Relaxed structures from a DFT study of WO(C2H5)F3 adsorbed on W(110)

They can include metastable forms and reference structures, such as a clean host or a free molecule. Learned potentials proposed many of the starting structures, and made any amorphous part.

A slab (C2F3H5OW65), relaxed in rev-vdW-DF2 with the first 32 atoms held:
76
Lattice="10.9878 0 0 -3.6626 10.3594 0 0 0 25" pbc="T T F"
W 0 0 6
W 2.747 0 6
W 5.494 0 6
W 8.241 0 6
W -0.916 2.59 6
W 1.831 2.59 6
W 4.578 2.59 6
W 7.325 2.59 6
W -1.831 5.18 6
W 0.916 5.18 6
W 3.663 5.18 6
W 6.41 5.18 6
W -2.747 7.769 6
W 0 7.769 6
W 2.747 7.769 6
W 5.494 7.769 6
W 0.916 1.295 8.243
W 3.663 1.295 8.243
W 6.41 1.295 8.243
W 9.156 1.295 8.243
W 0 3.885 8.243
W 2.747 3.885 8.243
W 5.494 3.885 8.243
W 8.241 3.885 8.243
W -0.916 6.475 8.243
W 1.831 6.475 8.243
W 4.578 6.475 8.243
W 7.325 6.475 8.243
W -1.831 9.064 8.243
W 0.916 9.064 8.243
W 3.663 9.064 8.243
W 6.41 9.064 8.243
W 1.802 10.333 10.447
W 2.727 0.007 10.48
W 8.246 0.002 10.483
W 10.966 0.018 10.504
W 1.83 2.585 10.493
W 4.58 2.581 10.506
W 7.329 2.598 10.502
W 10.058 2.596 10.502
W -1.825 5.19 10.48
W 0.924 5.182 10.481
W 3.681 5.168 10.495
W 6.418 5.168 10.5
W -0.008 7.764 10.496
W 2.754 7.766 10.481
W 5.495 7.771 10.485
W 8.236 7.778 10.489
W 6.443 1.201 12.6
W 0.027 3.906 12.64
W 2.701 3.938 12.634
W -0.912 6.503 12.637
W 4.581 6.467 12.638
W 7.322 6.515 12.638
W 3.656 9.049 12.646
W 0.911 9.053 12.617
W 6.397 9.075 12.65
W 0.928 1.319 12.654
W 3.651 1.321 12.717
W 8.295 3.942 12.702
W 1.839 6.485 12.663
W -1.833 9.095 12.656
W 9.156 1.301 12.82
W 5.526 3.899 12.852
O 5.124 1.99 14.016
H 4.92 4.527 14.651
W 7.064 2.439 14.797
F 8.928 1.468 14.949
F 8.389 3.938 14.874
C 5.737 4.075 15.368
H 6.98 5.871 15.481
H 5.044 3.488 16.003
F 6.576 1.12 16.063
C 6.315 5.266 16.119
H 5.517 5.93 16.489
H 6.907 4.934 16.986

A slab (C2F3H5OW65), relaxed in rev-vdW-DF2 with the first 32 atoms held:
76
Lattice="10.9878 0 0 -3.6626 10.3594 0 0 0 25" pbc="T T F"
W 0 0 6
W 2.747 0 6
W 5.494 0 6
W 8.241 0 6
W -0.916 2.59 6
W 1.831 2.59 6
W 4.578 2.59 6
W 7.325 2.59 6
W -1.831 5.18 6
W 0.916 5.18 6
W 3.663 5.18 6
W 6.41 5.18 6
W -2.747 7.769 6
W 0 7.769 6
W 2.747 7.769 6
W 5.494 7.769 6
W 0.916 1.295 8.243
W 3.663 1.295 8.243
W 6.41 1.295 8.243
W 9.156 1.295 8.243
W 0 3.885 8.243
W 2.747 3.885 8.243
W 5.494 3.885 8.243
W 8.241 3.885 8.243
W -0.916 6.475 8.243
W 1.831 6.475 8.243
W 4.578 6.475 8.243
W 7.325 6.475 8.243
W -1.831 9.064 8.243
W 0.916 9.064 8.243
W 3.663 9.064 8.243
W 6.41 9.064 8.243
W 0.945 5.205 10.448
W 2.736 0.005 10.492
W 10.98 0.005 10.493
W 1.833 2.593 10.503
W 4.58 2.594 10.493
W 7.341 2.583 10.507
W 10.062 2.586 10.495
W 3.678 5.171 10.483
W 6.428 5.162 10.501
W 9.15 5.181 10.485
W -2.748 7.771 10.486
W -0.007 7.772 10.486
W 2.756 7.774 10.496
W 5.498 7.759 10.489
W 1.826 10.357 10.487
W 4.576 10.351 10.484
W 3.708 1.238 12.646
W 6.39 1.274 12.641
W -0.033 3.977 12.59
W -0.913 6.491 12.646
W 1.834 6.479 12.623
W 3.663 9.04 12.636
W 6.423 9.026 12.638
W 9.139 1.252 12.725
W 2.746 3.844 12.721
W 5.475 3.858 12.653
W 4.575 6.441 12.652
W 7.337 6.468 12.651
W -1.84 9.097 12.655
W 0.911 9.05 12.665
W 0.91 1.294 12.754
W 8.233 3.885 12.804
O 1.245 3.062 14.002
W -0.675 2.784 14.833
F 9.034 1.216 14.868
F 8.462 3.708 14.961
H 2.557 1.437 15.589
H 0.301 0.284 15.652
F -0.164 4.224 15.947
C 0.419 1.322 16.004
C 1.853 1.617 16.419
H 1.985 2.658 16.746
H -0.269 1.413 16.878
H 2.162 0.957 17.247

A slab (C2F3H5OW65), relaxed in rev-vdW-DF2 with the first 32 atoms held:
76
Lattice="10.9878 0 0 -3.6626 10.3594 0 0 0 25" pbc="T T F"
W 0 0 6
W 2.747 0 6
W 5.494 0 6
W 8.241 0 6
W -0.916 2.59 6
W 1.831 2.59 6
W 4.578 2.59 6
W 7.325 2.59 6
W -1.831 5.18 6
W 0.916 5.18 6
W 3.663 5.18 6
W 6.41 5.18 6
W -2.747 7.769 6
W 0 7.769 6
W 2.747 7.769 6
W 5.494 7.769 6
W 0.916 1.295 8.243
W 3.663 1.295 8.243
W 6.41 1.295 8.243
W 9.156 1.295 8.243
W 0 3.885 8.243
W 2.747 3.885 8.243
W 5.494 3.885 8.243
W 8.241 3.885 8.243
W -0.916 6.475 8.243
W 1.831 6.475 8.243
W 4.578 6.475 8.243
W 7.325 6.475 8.243
W -1.831 9.064 8.243
W 0.916 9.064 8.243
W 3.663 9.064 8.243
W 6.41 9.064 8.243
W 0.029 7.796 10.446
W 2.739 0.004 10.482
W 5.502 0.005 10.495
W 1.814 2.601 10.495
W 4.57 2.587 10.482
W 7.319 2.58 10.48
W 10.064 2.601 10.5
W 0.914 5.188 10.505
W 3.665 5.184 10.493
W 6.424 5.172 10.503
W 9.152 5.172 10.503
W 2.767 7.762 10.48
W 5.516 7.75 10.504
W 8.235 7.768 10.483
W 4.583 10.35 10.489
W 7.324 10.358 10.485
W 0.91 1.304 12.643
W 6.405 1.265 12.637
W 9.156 1.251 12.633
W 2.795 3.832 12.634
W 5.468 3.862 12.642
W -0.948 6.572 12.596
W -1.826 9.08 12.647
W 0.921 9.075 12.617
W 3.656 1.285 12.663
W 8.188 3.825 12.706
W 1.843 6.447 12.715
W 4.566 6.449 12.655
W 3.663 9.033 12.655
W 6.422 9.053 12.65
W -0.03 3.871 12.847
W 7.327 6.466 12.824
O 0.369 5.78 14.013
H 0.424 3.096 14.62
W -1.56 5.33 14.796
F 8.111 3.814 14.878
F 7.554 6.295 14.948
C -0.256 3.687 15.384
H -0.892 2.868 15.754
H 1.441 4.91 16.05
F -1.087 6.665 16.053
C 0.772 4.129 16.436
H 1.391 3.273 16.755
H 0.266 4.533 17.324

A slab (C2F3H5OW65), relaxed in rev-vdW-DF2 with the first 32 atoms held:
76
Lattice="10.9878 0 0 -3.6626 10.3594 0 0 0 25" pbc="T T F"
W 0 0 6
W 2.747 0 6
W 5.494 0 6
W 8.241 0 6
W -0.916 2.59 6
W 1.831 2.59 6
W 4.578 2.59 6
W 7.325 2.59 6
W -1.831 5.18 6
W 0.916 5.18 6
W 3.663 5.18 6
W 6.41 5.18 6
W -2.747 7.769 6
W 0 7.769 6
W 2.747 7.769 6
W 5.494 7.769 6
W 0.916 1.295 8.243
W 3.663 1.295 8.243
W 6.41 1.295 8.243
W 9.156 1.295 8.243
W 0 3.885 8.243
W 2.747 3.885 8.243
W 5.494 3.885 8.243
W 8.241 3.885 8.243
W -0.916 6.475 8.243
W 1.831 6.475 8.243
W 4.578 6.475 8.243
W 7.325 6.475 8.243
W -1.831 9.064 8.243
W 0.916 9.064 8.243
W 3.663 9.064 8.243
W 6.41 9.064 8.243
W 5.523 0.026 10.447
W -0.91 2.581 10.489
W 1.831 2.588 10.485
W 4.572 2.593 10.481
W 7.333 2.595 10.496
W 0.908 5.191 10.5
W 3.644 5.191 10.495
W 6.401 5.177 10.481
W 9.15 5.169 10.479
W -2.733 7.763 10.502
W -0.004 7.762 10.503
W 2.745 7.778 10.506
W 5.496 7.774 10.493
W -3.641 10.341 10.504
W -0.92 10.358 10.483
W 4.598 10.352 10.48
W 0.928 1.284 12.65
W 3.669 1.31 12.646
W 6.414 1.306 12.617
W 0.003 3.845 12.637
W 2.744 3.892 12.638
W 8.237 3.856 12.636
W 4.625 6.421 12.634
W 7.298 6.453 12.64
W 0.882 9.158 12.6
W 9.158 1.264 12.656
W 5.486 3.874 12.663
W -0.969 6.417 12.7
W 3.674 9.038 12.717
W 6.397 9.04 12.654
W -1.831 9.06 12.821
W 1.8 6.46 12.852
O 2.202 8.368 14.017
H 2.406 5.832 14.651
W 0.261 7.918 14.797
F -1.066 6.421 14.874
F -1.601 8.893 14.949
C 1.585 6.278 15.366
H 0.34 4.483 15.465
H 2.275 6.863 16.007
C 1.005 5.083 16.109
F 0.75 9.236 16.064
H 1.801 4.416 16.477
H 0.41 5.41 16.975
